Relaxed surfaces of RbHg3Cd3GeAs3S12 (R3)

Miller indices refer to the conventional cell with roughly a = 15.0 Å, c = 9.1 Å. A slab's termination, or an adsorbate's site, needn't be the most stable one. Unless it was free, the lattice is the bulk crystal's, which may come from another functional.

A (10-11) slab (6 As, 6 Cd, 2 Ge, 6 Hg, 2 Rb and 24 S atoms), relaxed in r2SCAN with the first 19 atoms held:
46
Lattice="9.2323 0 0 -3.1002 8.6962 0 0 0 29.5252" pbc="T T F"
As 4.677 -0.001 12.132
S 0.652 3.912 12.061
As -1.561 4.408 12.138
S 3.489 1.944 12.211
Rb 6.099 8.649 12.225
S 7.224 2.972 13.844
S 4.168 5.722 13.828
S 0.374 7.68 13.774
Hg 1.689 5.417 13.864
Cd 4.684 3.269 14.072
S 3.99 8.683 15.453
S -2.393 6.863 15.561
As 1.529 2.179 15.84
Hg -1.445 4.569 15.843
Cd 1.506 8.643 15.868
Ge 4.541 6.439 16.082
S 1.086 4.371 16.23
S 3.76 2.346 16.282
Hg 7.635 1.188 17.575
S 0.965 4.315 7.99
S 3.736 2.476 8.095
As 4.498 6.378 8.081
S 6.708 6.675 8.081
S 4.164 8.604 8.102
Hg 4.971 0.347 8.622
Cd -1.431 4.587 8.639
Ge 1.567 2.272 8.824
Hg 1.612 5.551 10.267
S 7.099 2.956 10.431
Cd 4.568 3.392 10.387
S 4.125 5.891 10.351
S 0.387 7.805 10.365
Cd -1.55 7.682 17.819
S 0.99 1.501 17.931
S 6.586 3.515 17.861
S 0.96 7.279 17.876
Rb 3.271 4.904 19.278
As -1.318 4.388 19.531
S 3.931 8.301 19.514
S 6.684 6.301 19.745
As 1.737 8.596 19.713
S 6.955 3.341 21.246
S 1.342 7.038 21.247
Cd -1.082 7.65 21.331
Hg -0.456 1.911 21.728
S 1.495 0.98 22.502

A (10-11) slab (6 As, 6 Cd, 2 Ge, 6 Hg, 2 Rb and 24 S atoms), relaxed in r2SCAN with the first 18 atoms held:
46
Lattice="9.2323 0 0 -3.1002 8.6962 0 0 0 29.6134" pbc="T T F"
S 3.99 8.683 13.331
S -2.393 6.863 13.439
As 1.529 2.179 13.719
Hg -1.445 4.569 13.721
Cd 1.506 8.643 13.746
Ge 4.541 6.439 13.96
S 1.086 4.371 14.108
S 3.76 2.346 14.16
Hg 7.635 1.188 15.453
Cd -1.597 7.695 15.679
S 0.977 1.507 15.82
S 6.566 3.493 15.819
S 0.948 7.333 15.882
S 3.752 8.308 17.442
As 4.639 0.109 17.52
As -1.455 4.396 17.513
Rb 3.067 4.35 17.606
S 6.589 6.34 17.593
S 4.451 5.146 6.983
Hg 2.627 6.277 7.797
Cd 4.862 3.223 8.345
S 0.879 7.777 8.315
S 7.261 2.473 8.496
S 0.742 3.709 9.909
As -1.456 4.122 9.882
As 4.863 0.005 10.146
S 3.566 1.881 10.068
Rb 0.058 0.323 10.509
Hg 1.639 5.342 11.505
S 4.132 5.745 11.708
S 0.414 7.657 11.697
S 7.203 2.958 11.853
Cd 4.688 3.294 11.915
Hg 8.067 1.141 19.033
S 6.633 3.379 19.242
S 1.092 7.342 19.267
Cd -1.506 7.773 19.346
S 1.235 1.542 19.362
Hg 4.308 0.417 20.914
Cd -1.218 4.495 21.012
S 7.281 0.039 21.469
S 1.099 4.43 21.575
S -2.236 6.789 21.643
Ge 1.393 2.164 21.804
As 4.794 6.748 21.796
S 3.748 2.381 21.989

A (11-20) slab (6 As, 6 Cd, 2 Ge, 6 Hg, 2 Rb and 24 S atoms), relaxed in r2SCAN with the first 18 atoms held:
46
Lattice="9.1638 0 0 3.0546 8.7123 0 0 0 29.6259" pbc="T T F"
S 6.479 6.762 12.032
Rb 0.1 0 12.141
Ge 4.81 0 12.141
As 10.662 4.302 12.147
S 3.717 4.799 12.212
S 10.1 5.783 13.773
S 3.425 0.881 13.884
S 7.045 2.878 13.862
Hg 7.473 5.409 13.882
Hg 4.418 3.16 14.131
S 9.826 2.018 15.495
S 7.153 0.006 15.592
As 4.553 6.556 15.864
Cd 7.66 8.632 15.891
As 7.608 2.211 15.957
Hg 10.527 4.5 15.955
S 3.99 4.408 16.333
S 6.772 6.252 16.261
S 7.039 0.277 7.749
S 9.755 2.029 7.96
As 7.572 2.468 7.984
S 6.866 6.434 8.012
S 4.179 4.348 8.07
As 4.717 6.494 8.43
Cd 1.733 4.051 8.636
Hg 4.886 0.245 8.723
S 7.229 2.879 10.29
Cd 7.647 5.401 10.255
S 3.398 1.073 10.431
Cd 4.723 3.265 10.42
S 10.211 5.725 10.389
Cd 1.58 1.126 17.727
S 4.073 1.446 17.801
S 4.061 7.344 17.951
Cd 10.64 7.75 18.021
S 9.628 5.428 18.077
Rb 6.229 3.981 19.246
S 9.597 2.435 19.593
Ge 1.874 4.281 19.665
As 4.633 0.374 19.826
S 6.853 0.659 19.76
S 4.004 2.018 21.126
Hg 1.401 0.958 21.237
S 10.223 5.202 21.575
Hg 2.846 6.619 22.067
S 4.722 7.835 22.675

A (21-31) slab (9 As, 9 Cd, 3 Ge, 9 Hg, 3 Rb and 36 S atoms), relaxed in r2SCAN with the first 26 atoms held:
69
Lattice="9.2323 0 0 0.0682 15.0063 0 0 0 28.8217" pbc="T T F"
As 4.629 3.655 12.086
Ge 4.609 11.399 12.176
S 6.589 0.024 12.298
S 4.077 5.752 12.771
S 4.236 9.14 12.878
Hg 1.503 5.383 13.088
Hg 1.757 9.175 13.184
Hg 7.856 11.148 14.044
As 7.74 7.443 14.181
S 1.154 11.534 14.245
As 7.845 14.939 14.242
Rb 3.067 0.026 14.289
S 0.958 3.253 14.276
Cd 7.706 3.668 14.319
S 0.72 7.362 14.677
S 6.634 13.239 15.134
S 6.574 1.568 15.268
Cd 4.603 5.595 15.279
Cd 4.753 9.369 15.333
S 7.148 5.795 15.642
S 7.292 9.139 15.628
S 3.807 3.35 16.097
S 3.828 11.573 16.27
As 1.597 11.13 16.434
Ge 1.509 3.868 16.524
S 3.557 7.5 16.646
S 9.167 7.643 8.009
S 7.117 13.358 8.246
S 7.217 2.114 8.399
Hg 5.365 11.972 8.782
Hg 5.304 0.929 8.983
As 1.329 7.502 9.553
As 1.535 0.009 9.678
S 4.279 3.932 9.884
S 3.97 10.451 9.909
S 3.753 14.572 10.108
Hg 1.874 3.868 10.247
Rb 6.449 7.367 10.268
Cd 1.62 11.147 10.28
Cd 7.626 13.222 10.68
Cd 7.784 1.983 10.776
S 0.328 5.696 10.824
S 0.377 9.13 11.032
S 0.925 13.363 11.124
S 1.062 1.609 11.247
S 6.884 10.978 11.763
S 6.853 4.103 11.978
S 0.966 13.214 17.102
S 1.066 1.592 17.266
Hg 7.567 12.653 17.294
Hg 7.844 1.995 17.35
Rb 0.575 7.351 18.139
Hg 4.392 3.939 18.501
As 4.501 7.565 18.774
Cd 4.519 11.205 18.802
As 4.451 0.096 18.854
S 7.002 3.601 19.083
S 7.048 11.374 19.247
S 6.732 0.112 19.512
S 3.25 9.208 19.622
Cd 1.336 13.119 19.556
Cd 1.317 1.843 19.713
S 3.386 5.86 19.714
S 3.81 13.373 20.114
S 3.78 1.78 20.174
As 6.925 2.145 20.838
Ge 7.091 12.923 21.151
S 8.981 2.055 21.538
S 9.269 13.125 21.546
